Relaxed structures from a DFT study of atomic B adsorbed on Si-terminated IrSi(011) (axes b < a < c)

They can include metastable forms and reference structures, such as a clean host or a free molecule. Learned potentials proposed many of the starting structures, and made any amorphous part.

A slab (BIr48Si48), relaxed in rev-vdW-DF2 with the first 48 atoms held:
97
Lattice="13.176 0 0 -5.5698 11.9409 0 0 0 22.5" pbc="T T F"
Si 6.923 2.416 6
Si -0.296 2.818 6
Si 2.237 5.401 6
Si 8.194 5.803 6
Si -2.449 8.386 6
Si 3.507 8.788 6
Si 6.04 11.371 6
Si -1.179 11.774 6
Ir 0.398 0.6 6.788
Ir 4.62 2.107 6.788
Ir 8.888 3.585 6.788
Ir -0.066 5.092 6.788
Ir 4.201 6.571 6.788
Ir 8.423 8.078 6.788
Ir -0.485 9.556 6.788
Ir 3.737 11.063 6.788
Ir 6.696 0.194 7.05
Ir 10.963 1.672 7.05
Ir 2.009 3.179 7.05
Ir 6.277 4.657 7.05
Ir -2.677 6.164 7.05
Ir 1.59 7.643 7.05
Ir 5.812 9.15 7.05
Ir -3.096 10.628 7.05
Si 2.703 0.961 7.837
Si 8.66 1.364 7.837
Si 11.193 3.947 7.837
Si 3.973 4.349 7.837
Si 6.506 6.932 7.837
Si -0.713 7.334 7.837
Si 1.82 9.917 7.837
Si 7.777 10.319 7.837
Si 12.434 0.724 8.916
Si 5.215 1.126 8.916
Si 7.747 3.709 8.916
Si 0.528 4.111 8.916
Si 3.061 6.694 8.916
Si 9.018 7.096 8.916
Si -1.625 9.68 8.916
Si 4.331 10.082 8.916
Ir 10.131 0.415 9.704
Ir 1.222 1.894 9.704
Ir 5.444 3.401 9.704
Ir 9.712 4.879 9.704
Ir 0.758 6.386 9.704
Ir 5.025 7.864 9.704
Ir -3.929 9.371 9.704
Ir 0.339 10.849 9.704
Ir 7.528 1.519 9.911
Ir -1.38 2.974 9.926
Ir 2.837 4.49 9.911
Ir 7.114 5.959 9.912
Ir -1.834 7.486 9.93
Ir 2.431 8.949 9.922
Ir 6.64 10.463 9.906
Ir -2.257 11.929 9.912
Si 3.513 2.272 10.723
Si -1.177 5.26 10.748
Si 4.826 5.624 10.745
Si 7.319 8.243 10.732
Si 2.63 11.244 10.684
Si -4.56 11.607 10.74
Si 9.525 2.631 10.76
Si 0.146 8.618 10.771
Si 0.09 2.13 11.884
Si 6.14 2.506 11.85
Si 8.6 5.129 11.88
Si 1.446 5.463 11.882
Si 3.897 8.054 11.866
Si -3.235 8.456 11.887
Si -0.759 11.04 11.911
Si 5.208 11.475 11.901
Ir 6.827 0.255 12.487
Ir 2.161 3.247 12.571
Ir 6.303 4.824 12.608
Ir -2.528 6.247 12.611
Ir 1.595 7.794 12.6
Ir 5.938 9.232 12.55
Ir -3.085 10.798 12.577
Ir 10.972 1.834 12.656
Ir 3.287 10.256 12.695
Ir 4.212 1.327 12.764
Ir 8.359 2.851 12.784
Ir -0.499 4.315 12.8
Ir 3.689 5.841 12.806
Ir 7.991 7.315 12.799
Ir -1.006 8.836 12.829
Ir 7.473 11.827 12.803
Si 1.863 1.041 13.395
Si 4.419 3.601 13.41
Si 10.333 4.032 13.424
Si -0.269 6.584 13.437
Si 5.661 7.019 13.41
Si 8.199 9.595 13.396
Si 9.134 0.677 13.675
Si 0.962 9.911 13.673
B 2.174 11.348 14.212

A slab (BIr48Si48), relaxed in rev-vdW-DF2 with the first 48 atoms held:
97
Lattice="13.176 0 0 -5.5698 11.9409 0 0 0 22.5" pbc="T T F"
Si 6.923 2.416 6
Si -0.296 2.818 6
Si 2.237 5.401 6
Si 8.194 5.803 6
Si -2.449 8.386 6
Si 3.507 8.788 6
Si 6.04 11.371 6
Si -1.179 11.774 6
Ir 0.398 0.6 6.788
Ir 4.62 2.107 6.788
Ir 8.888 3.585 6.788
Ir -0.066 5.092 6.788
Ir 4.201 6.571 6.788
Ir 8.423 8.078 6.788
Ir -0.485 9.556 6.788
Ir 3.737 11.063 6.788
Ir 6.696 0.194 7.05
Ir 10.963 1.672 7.05
Ir 2.009 3.179 7.05
Ir 6.277 4.657 7.05
Ir -2.677 6.164 7.05
Ir 1.59 7.643 7.05
Ir 5.812 9.15 7.05
Ir -3.096 10.628 7.05
Si 2.703 0.961 7.837
Si 8.66 1.364 7.837
Si 11.193 3.947 7.837
Si 3.973 4.349 7.837
Si 6.506 6.932 7.837
Si -0.713 7.334 7.837
Si 1.82 9.917 7.837
Si 7.777 10.319 7.837
Si 12.434 0.724 8.916
Si 5.215 1.126 8.916
Si 7.747 3.709 8.916
Si 0.528 4.111 8.916
Si 3.061 6.694 8.916
Si 9.018 7.096 8.916
Si -1.625 9.68 8.916
Si 4.331 10.082 8.916
Ir 10.131 0.415 9.704
Ir 1.222 1.894 9.704
Ir 5.444 3.401 9.704
Ir 9.712 4.879 9.704
Ir 0.758 6.386 9.704
Ir 5.025 7.864 9.704
Ir -3.929 9.371 9.704
Ir 0.339 10.849 9.704
Ir 3.315 0.002 9.923
Ir -1.378 3.001 9.934
Ir 2.846 4.497 9.914
Ir -1.84 7.48 9.926
Ir 2.431 8.962 9.922
Ir 6.646 10.46 9.931
Ir 7.554 1.535 9.952
Ir 7.106 5.98 9.957
Si 4.792 5.667 10.742
Si 3.523 2.282 10.753
Si 9.504 2.672 10.82
Si -1.159 5.28 10.784
Si 7.331 8.241 10.818
Si 0.142 8.631 10.769
Si 2.63 11.248 10.775
Si -4.55 11.615 10.755
Si 8.723 5.28 11.737
Si 0.107 2.191 11.89
Si 6.165 2.564 11.891
Si 1.484 5.558 11.879
Si 3.95 8.196 11.873
Si -3.218 8.499 11.919
Si -0.725 11.158 11.886
Si 5.281 11.521 11.894
Ir 10.966 1.947 12.649
Ir 2.177 3.319 12.587
Ir 1.67 7.895 12.636
Ir 6.05 9.284 12.631
Ir -3.061 10.829 12.611
Ir 6.91 0.399 12.658
Ir 6.285 4.832 12.721
Ir -2.441 6.361 12.68
Ir 4.213 1.375 12.822
Ir -0.426 4.397 12.849
Ir 3.72 5.916 12.833
Ir -0.943 8.936 12.839
Ir 3.362 10.377 12.847
Ir 7.509 11.882 12.816
Ir 8.413 3.146 13.022
Ir 8 7.215 13.062
Si 1.879 1.102 13.399
Si 1.026 10.096 13.43
Si 9.124 0.744 13.457
Si 4.375 3.654 13.467
Si 10.47 4.167 13.513
Si -0.191 6.694 13.452
Si 5.611 7.143 13.479
Si 8.262 9.626 13.477
B 8.016 5.135 13.752

A slab (BIr48Si48), relaxed in rev-vdW-DF2 with the first 48 atoms held:
97
Lattice="13.176 0 0 -5.5698 11.9409 0 0 0 22.5" pbc="T T F"
Si 6.923 2.416 6
Si -0.296 2.818 6
Si 2.237 5.401 6
Si 8.194 5.803 6
Si -2.449 8.386 6
Si 3.507 8.788 6
Si 6.04 11.371 6
Si -1.179 11.774 6
Ir 0.398 0.6 6.788
Ir 4.62 2.107 6.788
Ir 8.888 3.585 6.788
Ir -0.066 5.092 6.788
Ir 4.201 6.571 6.788
Ir 8.423 8.078 6.788
Ir -0.485 9.556 6.788
Ir 3.737 11.063 6.788
Ir 6.696 0.194 7.05
Ir 10.963 1.672 7.05
Ir 2.009 3.179 7.05
Ir 6.277 4.657 7.05
Ir -2.677 6.164 7.05
Ir 1.59 7.643 7.05
Ir 5.812 9.15 7.05
Ir -3.096 10.628 7.05
Si 2.703 0.961 7.837
Si 8.66 1.364 7.837
Si 11.193 3.947 7.837
Si 3.973 4.349 7.837
Si 6.506 6.932 7.837
Si -0.713 7.334 7.837
Si 1.82 9.917 7.837
Si 7.777 10.319 7.837
Si 12.434 0.724 8.916
Si 5.215 1.126 8.916
Si 7.747 3.709 8.916
Si 0.528 4.111 8.916
Si 3.061 6.694 8.916
Si 9.018 7.096 8.916
Si -1.625 9.68 8.916
Si 4.331 10.082 8.916
Ir 10.131 0.415 9.704
Ir 1.222 1.894 9.704
Ir 5.444 3.401 9.704
Ir 9.712 4.879 9.704
Ir 0.758 6.386 9.704
Ir 5.025 7.864 9.704
Ir -3.929 9.371 9.704
Ir 0.339 10.849 9.704
Ir 3.316 0.006 9.918
Ir 7.537 1.51 9.927
Ir -1.374 2.989 9.927
Ir 2.837 4.484 9.921
Ir 7.111 5.96 9.899
Ir -1.845 7.478 9.923
Ir 2.436 8.964 9.919
Ir 6.644 10.466 9.922
Si 4.813 5.643 10.74
Si 0.142 8.631 10.747
Si 3.491 2.289 10.795
Si 9.485 2.674 10.797
Si -1.169 5.266 10.769
Si 7.312 8.249 10.753
Si 2.625 11.235 10.773
Si -4.547 11.621 10.752
Si 6.149 2.503 11.797
Si 0.155 2.207 11.898
Si 8.682 5.172 11.874
Si 1.511 5.495 11.906
Si 3.957 8.12 11.893
Si -3.2 8.515 11.892
Si -0.733 11.141 11.883
Si 5.275 11.505 11.886
Ir 6.881 0.323 12.644
Ir 10.956 1.937 12.593
Ir 6.43 4.92 12.588
Ir -2.493 6.3 12.645
Ir 1.655 7.849 12.578
Ir 5.982 9.287 12.622
Ir -3.049 10.866 12.606
Ir 2.212 3.304 12.7
Ir 4.259 1.384 12.819
Ir -0.461 4.374 12.836
Ir 3.767 5.848 12.834
Ir 8.037 7.37 12.815
Ir -0.963 8.887 12.813
Ir 3.352 10.335 12.836
Ir 7.505 11.897 12.809
Ir 8.321 2.919 13.096
Si 1.896 1.096 13.442
Si -0.219 6.658 13.424
Si 8.244 9.654 13.399
Si 1.014 10.038 13.422
Si 9.132 0.672 13.456
Si 10.384 4.098 13.488
Si 5.701 7.07 13.456
Si 4.453 3.66 13.705
B 6.459 3.388 13.959

A slab (BIr48Si48), relaxed in rev-vdW-DF2 with the first 48 atoms held:
97
Lattice="13.176 0 0 -5.5698 11.9409 0 0 0 22.5" pbc="T T F"
Si 6.923 2.416 6
Si -0.296 2.818 6
Si 2.237 5.401 6
Si 8.194 5.803 6
Si -2.449 8.386 6
Si 3.507 8.788 6
Si 6.04 11.371 6
Si -1.179 11.774 6
Ir 0.398 0.6 6.788
Ir 4.62 2.107 6.788
Ir 8.888 3.585 6.788
Ir -0.066 5.092 6.788
Ir 4.201 6.571 6.788
Ir 8.423 8.078 6.788
Ir -0.485 9.556 6.788
Ir 3.737 11.063 6.788
Ir 6.696 0.194 7.05
Ir 10.963 1.672 7.05
Ir 2.009 3.179 7.05
Ir 6.277 4.657 7.05
Ir -2.677 6.164 7.05
Ir 1.59 7.643 7.05
Ir 5.812 9.15 7.05
Ir -3.096 10.628 7.05
Si 2.703 0.961 7.837
Si 8.66 1.364 7.837
Si 11.193 3.947 7.837
Si 3.973 4.349 7.837
Si 6.506 6.932 7.837
Si -0.713 7.334 7.837
Si 1.82 9.917 7.837
Si 7.777 10.319 7.837
Si 12.434 0.724 8.916
Si 5.215 1.126 8.916
Si 7.747 3.709 8.916
Si 0.528 4.111 8.916
Si 3.061 6.694 8.916
Si 9.018 7.096 8.916
Si -1.625 9.68 8.916
Si 4.331 10.082 8.916
Ir 10.131 0.415 9.704
Ir 1.222 1.894 9.704
Ir 5.444 3.401 9.704
Ir 9.712 4.879 9.704
Ir 0.758 6.386 9.704
Ir 5.025 7.864 9.704
Ir -3.929 9.371 9.704
Ir 0.339 10.849 9.704
Ir 7.52 1.496 9.905
Ir 2.843 4.491 9.915
Ir 7.121 5.973 9.922
Ir -1.853 7.473 9.917
Ir 2.431 8.949 9.916
Ir 6.651 10.468 9.926
Ir -2.261 11.935 9.914
Ir 11.785 2.969 9.978
Si 9.48 2.663 10.719
Si 4.83 5.638 10.748
Si 0.136 8.624 10.744
Si 2.635 11.233 10.735
Si 3.525 2.273 10.752
Si -1.179 5.274 10.757
Si 7.312 8.253 10.763
Si -4.56 11.619 10.773
Si 0.14 2.162 11.882
Si 6.19 2.527 11.883
Si 8.645 5.154 11.883
Si 1.473 5.503 11.883
Si 3.951 8.126 11.88
Si -3.225 8.498 11.881
Si -0.771 11.114 11.88
Si 5.309 11.504 11.864
Ir 6.858 0.304 12.59
Ir 2.191 3.291 12.597
Ir 6.344 4.851 12.6
Ir -2.503 6.303 12.634
Ir 1.635 7.842 12.592
Ir 5.982 9.277 12.617
Ir -3.087 10.844 12.597
Ir 4.235 1.368 12.819
Ir 8.462 2.893 12.83
Ir -0.471 4.353 12.802
Ir 3.719 5.881 12.813
Ir 8.014 7.334 12.828
Ir -0.985 8.873 12.805
Ir 3.337 10.321 12.788
Ir 11.08 1.834 12.943
Ir 7.533 11.853 13.096
Si 9.069 0.634 13.417
Si 4.457 3.653 13.413
Si -0.238 6.635 13.418
Si 5.687 7.047 13.432
Si 0.996 10.029 13.406
Si 1.946 1.102 13.454
Si 10.371 4.127 13.474
Si 8.249 9.588 13.465
B 11.935 0.862 14.396
